Relaxed point defects in Cu2GeTeS2 (Imm2)

Each is one defect in a periodic cell, named by the atoms that it adds and removes. Nearby atoms may have rearranged, and its site needn't be the most stable one. Unless it was free, the lattice is the bulk crystal's, which may come from another functional.

One Te vacancy (Cu24Ge12S24Te11), relaxed in r2SCAN:
71
Lattice="0 0 11.1005 0 -11.4658 11.1005 11.8001 0 22.2011" pbc="T T T"
Ge 0 0 0.48
Te 1.957 0 4.296
Cu 0 -3.579 5.5
Ge 0 0 6.043
Te 0 -5.733 7.063
S 0 -1.961 7.145
Cu 1.963 -2.129 8.351
S 1.992 -3.792 9.946
Te 1.98 0 9.853
Cu 0 -8.126 10.847
Cu 0 -3.34 10.847
Cu 3.964 -3.652 11.165
Ge 3.941 0 11.608
S 0 -9.482 12.676
S 0 -1.984 12.676
S 3.926 -1.96 12.709
Cu 1.951 -9.301 13.901
Cu 1.951 -2.165 13.901
Cu 5.9 -2.13 13.886
Ge 1.523 -5.733 14.176
S 1.954 -7.626 15.444
S 1.954 -3.839 15.444
Te 5.9 0 15.416
S 5.9 -3.794 15.461
Cu 0 -7.887 16.6
Cu 3.918 -7.838 16.635
Cu 3.918 -3.628 16.635
Ge 3.92 0 17.138
Ge 7.88 0 17.138
S 0 -9.505 18.246
S 3.923 -9.499 18.237
Te 3.933 -5.733 18.182
S 3.923 -1.967 18.237
S 7.877 -1.967 18.237
Cu 5.9 -2.131 19.42
Cu 1.963 -9.337 19.451
Ge 1.952 -5.733 19.906
Ge 5.9 -5.733 19.933
S 1.992 -7.674 21.046
S 5.9 -7.7 21.026
S 5.9 -3.766 21.026
Te 5.9 0 20.955
Te 9.82 0 20.954
Cu 3.964 -7.814 22.266
Cu 7.836 -3.652 22.266
Ge 7.859 0 22.709
S 3.926 -9.505 23.81
Te 3.842 -5.733 23.784
Te 7.959 -5.733 23.784
S 7.874 -1.96 23.81
Cu 5.9 -9.336 24.986
Cu 9.849 -2.165 25.001
Ge 10.277 -5.733 25.277
Ge 5.9 -5.733 25.406
S 9.846 -7.626 26.544
S 9.846 -3.839 26.544
Te 9.843 0 26.497
S 5.9 -7.672 26.561
Cu 7.882 -7.838 27.736
Cu 7.882 -3.628 27.736
S 7.877 -9.499 29.338
Te 7.867 -5.733 29.282
Cu 5.9 -9.335 30.521
Cu 9.837 -9.337 30.552
Cu 9.837 -2.129 30.552
Ge 9.848 -5.733 31.006
S 9.808 -7.674 32.147
S 9.808 -3.792 32.147
Cu 7.836 -7.814 33.366
S 7.874 -9.505 34.91
Cu 9.849 -9.301 36.102
